Relaxed surfaces of Ca9As2S6 (P-31m)

Miller indices refer to the conventional cell with roughly a = 7.0 Å, c = 10.1 Å. A slab's termination, or an adsorbate's site, needn't be the most stable one. Unless it was free, the lattice is the bulk crystal's, which may come from another functional.

A (2-1-12) slab (8 As, 36 Ca and 24 S atoms), relaxed in r2SCAN:
68
Lattice="12.2419 0 0 0 12.3887 0 0 0 24.2203" pbc="T T F"
Ca 0 4.373 7.365
S 6.121 2.195 7.604
As 2.153 6.393 7.561
As 10.089 6.393 7.561
S 1.953 2.158 7.798
S 10.289 2.158 7.798
Ca 0 8.42 7.817
S 6.121 10.444 7.758
S 2.008 10.619 7.831
S 10.234 10.619 7.831
Ca 0 0.187 7.894
Ca 4.075 0.168 7.885
Ca 8.167 0.168 7.885
Ca 3.851 4.085 7.851
Ca 8.391 4.085 7.851
Ca 3.868 8.691 7.872
Ca 8.374 8.691 7.872
Ca 6.121 2.284 10.389
Ca 2.213 6.556 10.541
Ca 10.029 6.556 10.541
S 0 0.174 10.641
S 4.146 0.134 10.695
S 8.096 0.134 10.695
Ca 2.21 2.096 10.681
Ca 10.032 2.096 10.681
As 4.076 4.326 10.669
As 8.165 4.326 10.669
S 0 8.448 10.673
S 4.133 8.534 10.668
S 8.109 8.534 10.668
Ca 2.02 10.524 10.671
Ca 6.121 10.534 10.678
Ca 10.222 10.524 10.671
Ca 6.121 6.368 10.854
Ca 0 0.264 13.366
Ca 3.911 4.536 13.539
Ca 8.331 4.536 13.539
S 1.975 6.498 13.525
S 10.267 6.498 13.525
Ca 0 8.487 13.542
Ca 4.101 8.497 13.549
Ca 8.141 8.497 13.549
S 6.121 10.573 13.547
As 2.044 2.306 13.551
As 10.197 2.306 13.551
S 6.121 6.459 13.579
S 1.988 10.487 13.553
S 10.254 10.487 13.553
Ca 3.908 0.076 13.679
Ca 8.334 0.076 13.679
Ca 0 4.348 13.831
Ca 6.121 6.445 16.326
Ca 2.046 6.464 16.335
Ca 10.196 6.464 16.335
Ca 2.253 10.33 16.349
Ca 9.989 10.33 16.349
Ca 2.27 2.547 16.369
Ca 9.972 2.547 16.369
S 4.168 4.474 16.423
S 8.074 4.474 16.423
S 4.113 8.402 16.389
S 8.129 8.402 16.389
Ca 6.121 10.601 16.403
S 0 8.577 16.462
S 0 4.438 16.616
As 3.968 0.239 16.659
As 8.274 0.239 16.659
Ca 6.121 2.259 16.855

A (2-1-11) slab (8 As, 36 Ca and 24 S atoms), relaxed in r2SCAN with the first 25 atoms held:
68
Lattice="12.2419 0 0 6.121 10.771 0 0 0 28.0761" pbc="T T F"
Ca 3.899 6.306 11.777
Ca 8.343 6.306 11.777
S 6.121 4.435 12.198
S 10.254 4.405 12.285
S 14.229 4.405 12.285
Ca 4.081 2.487 12.833
Ca 8.161 2.487 12.833
Ca 12.242 2.487 12.833
S 1.987 0.569 13.381
S 10.254 0.569 13.381
S 6.121 0.538 13.468
Ca 10.02 9.439 13.889
Ca 14.464 9.439 13.889
Ca 6.121 9.335 14.187
As 8.161 7.293 14.502
As 16.323 7.293 14.502
Ca 6.121 5.25 14.818
Ca 10.02 5.147 15.115
Ca 14.464 5.147 15.115
S 12.242 3.276 15.536
S 4.134 3.246 15.623
S 8.108 3.246 15.623
Ca 2.04 1.327 16.171
Ca 6.121 1.327 16.171
Ca 10.202 1.327 16.171
Ca 12.242 0.314 7.411
As 8.227 9.375 7.699
As 16.257 9.375 7.699
Ca 6.121 7.392 8.025
Ca 9.995 7.384 8.528
Ca 14.488 7.384 8.528
S 12.242 5.522 8.794
S 4.138 5.489 9.021
S 8.104 5.489 9.021
Ca 6.121 3.638 9.581
Ca 2.088 3.656 9.589
Ca 10.154 3.656 9.589
S 12.242 1.69 9.916
S 4.133 1.792 10.151
S 8.109 1.792 10.151
Ca 8.41 10.571 10.327
Ca 16.074 10.571 10.327
Ca 12.242 10.551 10.756
As 10.213 8.448 11.209
As 14.271 8.448 11.209
Ca 12.242 6.409 11.43
S 10.289 10.154 16.736
S 14.195 10.154 16.736
S 6.121 10.148 16.81
Ca 8.299 8.283 17.249
Ca 16.185 8.283 17.249
Ca 12.242 8.173 17.527
As 10.135 6.076 18.041
As 14.349 6.076 18.041
Ca 3.905 3.849 18.301
Ca 8.336 3.849 18.301
Ca 12.242 4.005 18.252
S 1.999 2.07 18.928
S 10.243 2.07 18.928
S 6.121 2.267 18.978
Ca 12.242 0.087 19.445
Ca 4.067 0.246 19.373
Ca 8.175 0.246 19.373
S 8.239 9.186 20.017
S 16.245 9.186 20.017
S 12.242 9.131 20.218
Ca 10.095 7.453 20.456
Ca 14.389 7.453 20.456
